Relaxed structures: Fm-3m Al(110) on Fm-3m CdO(100)

6 cells of Al(110) on 6 of CdO(100), with [1-1-1] along [011]; the film is strained by +2.5% and −3.4% in the plane and +0.9% along its normal. The learned potential PET-MAD placed the film on the substrate, for up to three pairs of terminations. DFT then relaxed up to 6 Å on each side of the interface, with the rest of the substrate held and the rest of the film rigid, and the same atoms of each slab alone.

The interface (Al54Cd60O60), relaxed in r2SCAN+rVV10:
174
Lattice="6.6548 0 0 0 9.9822 0 0 0 48" pbc="T T F"
Cd 1.665 1.662 6.603
Cd 4.992 1.662 6.603
O 0 3.326 6.596
O 3.327 3.326 6.596
Cd 1.665 4.989 6.603
Cd 4.992 4.989 6.603
O 0 6.654 6.596
O 3.327 6.654 6.596
Cd 1.665 8.317 6.603
Cd 4.992 8.317 6.603
O 0 9.981 6.596
O 3.327 9.981 6.596
O 1.66 1.662 8.939
O 4.987 1.662 8.939
Cd 3.325 3.325 8.927
Cd 6.652 3.325 8.927
O 1.66 4.989 8.939
O 4.987 4.989 8.939
Cd 3.325 6.652 8.927
Cd 6.652 6.652 8.927
O 1.66 8.317 8.939
O 4.987 8.317 8.939
Cd 3.325 9.98 8.927
Cd 6.652 9.98 8.927
O 0 0 11.267
O 3.327 0 11.267
Cd 1.664 1.664 11.267
Cd 4.991 1.664 11.267
O 0 3.327 11.267
O 3.327 3.327 11.267
Cd 1.664 4.991 11.267
Cd 4.991 4.991 11.267
O 0 6.655 11.267
O 3.327 6.655 11.267
Cd 1.664 8.319 11.267
Cd 4.991 8.319 11.267
Cd 0 0 13.62
Cd 3.327 0 13.62
O 1.664 1.664 13.62
O 4.991 1.664 13.62
Cd 0 3.327 13.62
Cd 3.327 3.327 13.62
O 1.664 4.991 13.62
O 4.991 4.991 13.62
Cd 0 6.655 13.62
Cd 3.327 6.655 13.62
O 1.664 8.319 13.62
O 4.991 8.319 13.62
O 0 0 15.973
O 3.327 0 15.973
Cd 1.664 1.664 15.973
Cd 4.991 1.664 15.973
O 0 3.327 15.973
O 3.327 3.327 15.973
Cd 1.664 4.991 15.973
Cd 4.991 4.991 15.973
O 0 6.655 15.973
O 3.327 6.655 15.973
Cd 1.664 8.319 15.973
Cd 4.991 8.319 15.973
Cd 0 0 18.326
Cd 3.327 0 18.326
O 1.664 1.664 18.326
O 4.991 1.664 18.326
Cd 0 3.327 18.326
Cd 3.327 3.327 18.326
O 1.664 4.991 18.326
O 4.991 4.991 18.326
Cd 0 6.655 18.326
Cd 3.327 6.655 18.326
O 1.664 8.319 18.326
O 4.991 8.319 18.326
O 0 0 20.679
O 3.327 0 20.679
Cd 1.664 1.664 20.679
Cd 4.991 1.664 20.679
O 0 3.327 20.679
O 3.327 3.327 20.679
Cd 1.664 4.991 20.679
Cd 4.991 4.991 20.679
O 0 6.655 20.679
O 3.327 6.655 20.679
Cd 1.664 8.319 20.679
Cd 4.991 8.319 20.679
Cd 0 0 23.032
Cd 3.327 0 23.032
O 1.664 1.664 23.032
O 4.991 1.664 23.032
Cd 0 3.327 23.032
Cd 3.327 3.327 23.032
O 1.664 4.991 23.032
O 4.991 4.991 23.032
Cd 0 6.655 23.032
Cd 3.327 6.655 23.032
O 1.664 8.319 23.032
O 4.991 8.319 23.032
Cd 1.67 5.002 25.33
Cd 4.987 5.006 25.306
Cd 1.654 8.312 25.302
Cd 4.997 8.316 25.325
O 3.351 0.024 25.447
Cd 1.655 1.657 25.354
Cd 4.989 1.663 25.355
O 0.004 6.652 25.408
O 3.331 6.665 25.416
O 6.617 0.021 25.48
O 0.028 3.306 25.481
O 3.292 3.302 25.482
O 5 5.095 27.556
O 1.661 8.256 27.555
Cd 3.41 3.446 27.745
Cd 6.566 3.391 27.726
Cd 0.001 6.663 27.717
Cd 3.23 9.872 27.697
Cd 3.342 6.673 27.75
Cd 0.076 9.91 27.791
O 4.975 1.47 27.882
O 1.584 1.744 27.908
O 1.7 5.007 27.953
O 4.986 8.311 28
Al 4.61 1.758 29.62
Al 1.857 1.641 29.688
Al 1.667 5.102 29.752
Al 5.05 8.355 29.803
Al 6.003 3.962 30.403
Al 2.614 7.367 30.708
Al 0.84 9.334 30.66
Al 6.476 6.651 31.275
Al 3.633 9.936 31.384
Al 3.89 5.031 31.544
Al 6.207 1.558 31.678
Al 1.743 3.314 31.732
Al 3.961 2.434 32.981
Al 1.732 5.831 33.034
Al 3.981 7.452 32.987
Al 6.153 9.077 32.986
Al 1.722 0.77 33.07
Al 6.166 4.137 33.078
Al 3.948 4.956 34.429
Al 6.174 6.628 34.421
Al 3.958 9.931 34.414
Al 6.159 1.623 34.475
Al 1.736 3.284 34.493
Al 1.736 8.277 34.451
Al 1.736 0.791 35.912
Al 3.954 2.454 35.912
Al 6.172 4.118 35.912
Al 1.736 5.782 35.912
Al 3.954 7.445 35.912
Al 6.172 9.109 35.912
Al 6.172 1.622 37.358
Al 1.735 3.286 37.358
Al 3.954 4.95 37.358
Al 6.172 6.613 37.358
Al 1.735 8.277 37.358
Al 3.954 9.941 37.358
Al 1.737 0.79 38.737
Al 3.955 2.453 38.737
Al 6.173 4.117 38.737
Al 1.737 5.781 38.737
Al 3.955 7.444 38.737
Al 6.173 9.108 38.737
Al 6.17 1.618 40.213
Al 1.733 3.281 40.213
Al 3.952 4.945 40.213
Al 6.17 6.609 40.213
Al 1.733 8.272 40.213
Al 3.952 9.936 40.213
Al 1.732 0.786 41.546
Al 3.95 2.449 41.546
Al 6.168 4.113 41.546
Al 1.732 5.777 41.546
Al 3.95 7.441 41.546
Al 6.168 9.104 41.546

The strained slab of Fm-3m Al(110) alone (Al54), relaxed in r2SCAN+rVV10:
54
Lattice="6.6548 0 0 0 9.9822 0 0 0 25.6" pbc="T T F"
Al 1.72 0.79 7.111
Al 3.938 2.454 7.111
Al 6.156 4.118 7.111
Al 1.72 5.782 7.111
Al 3.938 7.445 7.111
Al 6.156 9.109 7.111
Al 6.156 1.623 8.458
Al 1.72 3.286 8.458
Al 3.938 4.95 8.458
Al 6.156 6.614 8.458
Al 1.72 8.277 8.458
Al 3.938 9.941 8.458
Al 1.72 0.792 9.925
Al 3.938 2.455 9.925
Al 6.157 4.119 9.925
Al 1.72 5.783 9.925
Al 3.938 7.446 9.925
Al 6.157 9.11 9.925
Al 6.157 1.624 11.324
Al 1.72 3.288 11.324
Al 3.938 4.951 11.324
Al 6.157 6.615 11.324
Al 1.72 8.279 11.324
Al 3.938 9.942 11.324
Al 1.721 0.793 12.793
Al 3.939 2.456 12.793
Al 6.157 4.12 12.793
Al 1.721 5.784 12.793
Al 3.939 7.447 12.793
Al 6.157 9.111 12.793
Al 6.157 1.624 14.239
Al 1.721 3.288 14.239
Al 3.939 4.952 14.239
Al 6.157 6.615 14.239
Al 1.721 8.279 14.239
Al 3.939 9.943 14.239
Al 1.722 0.792 15.618
Al 3.94 2.455 15.618
Al 6.159 4.119 15.618
Al 1.722 5.783 15.618
Al 3.94 7.447 15.618
Al 6.159 9.11 15.618
Al 6.155 1.62 17.094
Al 1.719 3.283 17.094
Al 3.937 4.947 17.094
Al 6.155 6.611 17.094
Al 1.719 8.274 17.094
Al 3.937 9.938 17.094
Al 1.717 0.788 18.426
Al 3.935 2.451 18.426
Al 6.154 4.115 18.426
Al 1.717 5.779 18.426
Al 3.935 7.443 18.426
Al 6.154 9.106 18.426
